Relaxed structures from a DFT study of the CsCl-type RuAl(110) / 7.9 S atoms per nm² / CsCl-type RuAl(110) junction

They can include metastable forms and reference structures, such as a clean host or a free molecule. Learned potentials proposed many of the starting structures, and made any amorphous part.

One of the parted halves (Al25Ru25S2), relaxed in r2SCAN with the first 20 atoms held:
52
Lattice="7.3069 0 0 2.4356 8.6113 0 0 0 35" pbc="T T F"
Ru 6.108 0.775 25.524
Al 1.236 1.636 25.524
Ru 3.672 2.498 25.524
Al 6.108 3.359 25.524
Ru 1.236 4.22 25.524
Al 3.672 5.081 25.524
Ru 6.108 5.942 25.524
Al 8.543 6.803 25.524
Ru 3.672 7.664 25.524
Al 6.108 8.525 25.524
Ru 2.454 0.775 27.634
Al 4.89 1.636 27.634
Ru 7.325 2.498 27.634
Al 2.454 3.359 27.634
Ru 4.89 4.22 27.634
Al 7.325 5.081 27.634
Ru 2.454 5.942 27.634
Al 4.89 6.803 27.634
Ru 7.325 7.664 27.634
Al 2.454 8.525 27.634
S 3.871 5.403 17.545
S 5.919 8.214 17.545
Ru 2.461 0.827 19.138
Ru 4.89 4.175 19.137
Ru 2.38 5.967 19.15
Ru 7.329 2.501 19.249
Al 4.893 6.807 19.213
Ru 7.407 7.647 19.151
Al 4.925 1.647 19.276
Al 2.424 3.356 19.276
Al 7.322 5.036 19.253
Al 2.466 8.577 19.253
Ru 6.101 0.768 21.346
Ru 3.675 2.501 21.325
Ru 1.25 4.233 21.346
Al 3.674 5.076 21.279
Ru 6.104 5.954 21.282
Ru 3.682 7.659 21.282
Al 6.112 8.536 21.28
Al 1.215 1.641 21.357
Al 6.135 3.36 21.357
Al 8.547 6.806 21.398
Ru 2.457 0.765 23.418
Al 4.885 1.644 23.433
Ru 7.327 2.499 23.445
Al 2.463 3.355 23.434
Ru 4.89 4.234 23.417
Al 7.324 5.092 23.426
Ru 2.471 5.935 23.428
Al 4.892 6.805 23.411
Ru 7.312 7.674 23.428
Al 2.46 8.518 23.426

One of the parted halves (Al26Ru26S2), relaxed in r2SCAN with the first 20 atoms held:
54
Lattice="7.3069 0 0 2.4356 8.6113 0 0 0 35" pbc="T T F"
Ru 3.653 0 6.5
Al 6.089 0.861 6.5
Ru 1.218 1.722 6.5
Al 3.653 2.583 6.5
Ru 6.089 3.445 6.5
Al 1.218 4.306 6.5
Ru 3.653 5.167 6.5
Al 6.089 6.028 6.5
Ru 8.525 6.889 6.5
Al 3.653 7.75 6.5
Ru 0 0 8.609
Al 2.436 0.861 8.609
Ru 4.871 1.722 8.609
Al 7.307 2.583 8.609
Ru 2.436 3.445 8.609
Al 4.871 4.306 8.609
Ru 7.307 5.167 8.609
Al 2.436 6.028 8.609
Ru 4.871 6.889 8.609
Al 7.307 7.75 8.609
Ru 3.653 0.008 10.704
Al 6.097 0.86 10.702
Ru 1.226 1.726 10.723
Al 3.657 2.589 10.705
Ru 6.094 3.442 10.703
Al 8.522 4.302 10.704
Ru 3.64 5.177 10.71
Al 6.086 6.029 10.699
Ru 8.531 6.88 10.705
Al 3.655 7.758 10.712
Ru 7.303 0.009 12.818
Ru 4.86 1.705 12.81
Al 7.296 2.578 12.817
Ru 2.435 3.449 12.81
Al 4.868 4.321 12.761
Ru 7.318 5.18 12.802
Ru 4.889 6.892 12.812
Al 7.316 7.744 12.775
Al 2.436 0.859 12.853
Al 2.443 6.037 12.868
Al 8.477 4.297 14.819
Al 3.656 7.727 14.816
Al 6.098 0.896 14.904
Al 3.689 2.601 14.85
Ru 6.034 3.476 14.896
Al 6.098 6.01 14.921
Ru 3.664 5.193 15.028
Ru 8.496 6.928 15.023
Ru 6.138 8.579 15.009
Ru 1.22 1.635 15.062
S 2.746 1.137 16.726
S 2.244 5.757 16.72
Al 7.313 3.037 16.834
Ru 2.423 3.447 16.838

One of the parted halves (Al25Ru25S3), relaxed in r2SCAN with the first 20 atoms held:
53
Lattice="7.3069 0 0 2.4356 8.6113 0 0 0 35" pbc="T T F"
Ru 6.108 0.775 25.524
Al 1.236 1.636 25.524
Ru 3.672 2.498 25.524
Al 6.108 3.359 25.524
Ru 1.236 4.22 25.524
Al 3.672 5.081 25.524
Ru 6.108 5.942 25.524
Al 8.543 6.803 25.524
Ru 3.672 7.664 25.524
Al 6.108 8.525 25.524
Ru 2.454 0.775 27.634
Al 4.89 1.636 27.634
Ru 7.325 2.498 27.634
Al 2.454 3.359 27.634
Ru 4.89 4.22 27.634
Al 7.325 5.081 27.634
Ru 2.454 5.942 27.634
Al 4.89 6.803 27.634
Ru 7.325 7.664 27.634
Al 2.454 8.525 27.634
S 0.756 1.255 17.493
S 3.775 5.217 17.545
S 5.919 8.004 17.48
Ru 2.479 0.825 19.024
Ru 7.3 2.539 19.191
Ru 4.923 4.146 19.151
Ru 2.375 5.931 19.152
Al 4.857 6.751 19.207
Ru 7.345 7.627 19.178
Al 2.402 8.484 19.237
Al 4.902 1.628 19.275
Al 2.45 3.363 19.314
Al 7.315 5.061 19.255
Ru 6.12 0.779 21.311
Al 1.23 1.635 21.309
Ru 3.665 2.485 21.314
Ru 1.233 4.218 21.34
Al 3.67 5.078 21.295
Ru 6.094 5.951 21.294
Ru 3.689 7.67 21.255
Al 6.126 8.531 21.305
Al 6.106 3.373 21.413
Al 8.545 6.798 21.405
Ru 2.446 0.762 23.411
Al 4.883 1.635 23.428
Ru 7.329 2.481 23.441
Al 2.453 3.348 23.429
Ru 4.877 4.231 23.434
Al 7.321 5.083 23.429
Ru 2.469 5.934 23.43
Al 4.888 6.805 23.411
Ru 7.314 7.668 23.432
Al 2.454 8.513 23.416

One of the parted halves (Al25Ru25S2), relaxed in r2SCAN with the first 20 atoms held:
52
Lattice="7.3069 0 0 2.4356 8.6113 0 0 0 35" pbc="T T F"
Ru 3.653 0 6.5
Al 6.089 0.861 6.5
Ru 1.218 1.722 6.5
Al 3.653 2.583 6.5
Ru 6.089 3.445 6.5
Al 1.218 4.306 6.5
Ru 3.653 5.167 6.5
Al 6.089 6.028 6.5
Ru 8.525 6.889 6.5
Al 3.653 7.75 6.5
Ru 0 0 8.609
Al 2.436 0.861 8.609
Ru 4.871 1.722 8.609
Al 7.307 2.583 8.609
Ru 2.436 3.445 8.609
Al 4.871 4.306 8.609
Ru 7.307 5.167 8.609
Al 2.436 6.028 8.609
Ru 4.871 6.889 8.609
Al 7.307 7.75 8.609
Ru 3.658 0.007 10.708
Al 6.083 0.867 10.723
Ru 1.217 1.721 10.716
Al 3.659 2.576 10.723
Ru 6.084 3.436 10.708
Al 8.52 4.296 10.705
Ru 3.643 5.166 10.69
Al 6.089 6.027 10.701
Ru 8.533 6.888 10.69
Al 3.657 7.758 10.705
Ru 0.015 0.03 12.827
Al 2.446 0.851 12.818
Al 7.294 2.591 12.818
Ru 2.418 3.412 12.827
Al 4.843 4.324 12.762
Ru 7.304 5.154 12.79
Al 2.435 6.027 12.801
Ru 4.873 6.899 12.789
Al 7.333 7.729 12.762
Ru 4.87 1.721 12.892
Al 6.065 0.782 14.94
Al 3.675 2.66 14.94
Ru 6.109 3.49 14.94
Al 1.264 4.356 14.854
Ru 3.691 5.177 14.885
Al 6.088 6.027 14.887
Ru 8.485 6.876 14.885
Al 3.605 7.696 14.854
Ru 6.068 8.563 14.94
Ru 1.216 1.719 15.086
S 2.878 1.215 16.641
S 6.866 2.231 16.641

One of the parted halves (Al26Ru26S3), relaxed in r2SCAN with the first 20 atoms held:
55
Lattice="7.3069 0 0 2.4356 8.6113 0 0 0 35" pbc="T T F"
Ru 6.108 0.775 25.524
Al 1.236 1.636 25.524
Ru 3.672 2.498 25.524
Al 6.108 3.359 25.524
Ru 1.236 4.22 25.524
Al 3.672 5.081 25.524
Ru 6.108 5.942 25.524
Al 8.543 6.803 25.524
Ru 3.672 7.664 25.524
Al 6.108 8.525 25.524
Ru 2.454 0.775 27.634
Al 4.89 1.636 27.634
Ru 7.325 2.498 27.634
Al 2.454 3.359 27.634
Ru 4.89 4.22 27.634
Al 7.325 5.081 27.634
Ru 2.454 5.942 27.634
Al 4.89 6.803 27.634
Ru 7.325 7.664 27.634
Al 2.454 8.525 27.634
Ru 3.623 2.518 17.248
S 1.323 1.855 17.263
Al 6.022 3.053 17.263
S 4.022 0.168 17.361
S 3.378 4.844 17.402
Ru 2.397 0.705 18.98
Ru 7.394 2.454 19.131
Ru 4.896 4.296 19.082
Ru 2.409 5.942 19.138
Ru 7.328 7.647 19.143
Al 7.329 5.065 19.244
Al 4.903 1.64 19.293
Al 2.461 3.371 19.312
Al 4.879 6.808 19.322
Al 2.4 8.483 19.273
Ru 6.103 0.793 21.319
Al 1.242 1.619 21.329
Ru 3.669 2.488 21.317
Al 6.111 3.371 21.324
Ru 1.239 4.215 21.322
Al 3.668 5.093 21.299
Ru 6.117 5.933 21.316
Ru 3.669 7.674 21.315
Al 6.118 8.513 21.295
Al 8.538 6.809 21.371
Ru 2.459 0.771 23.422
Al 4.894 1.637 23.433
Ru 7.326 2.497 23.427
Al 2.448 3.354 23.431
Ru 4.883 4.214 23.417
Al 7.319 5.081 23.431
Ru 2.456 5.934 23.431
Al 4.888 6.797 23.421
Ru 7.32 7.675 23.436
Al 2.454 8.525 23.428
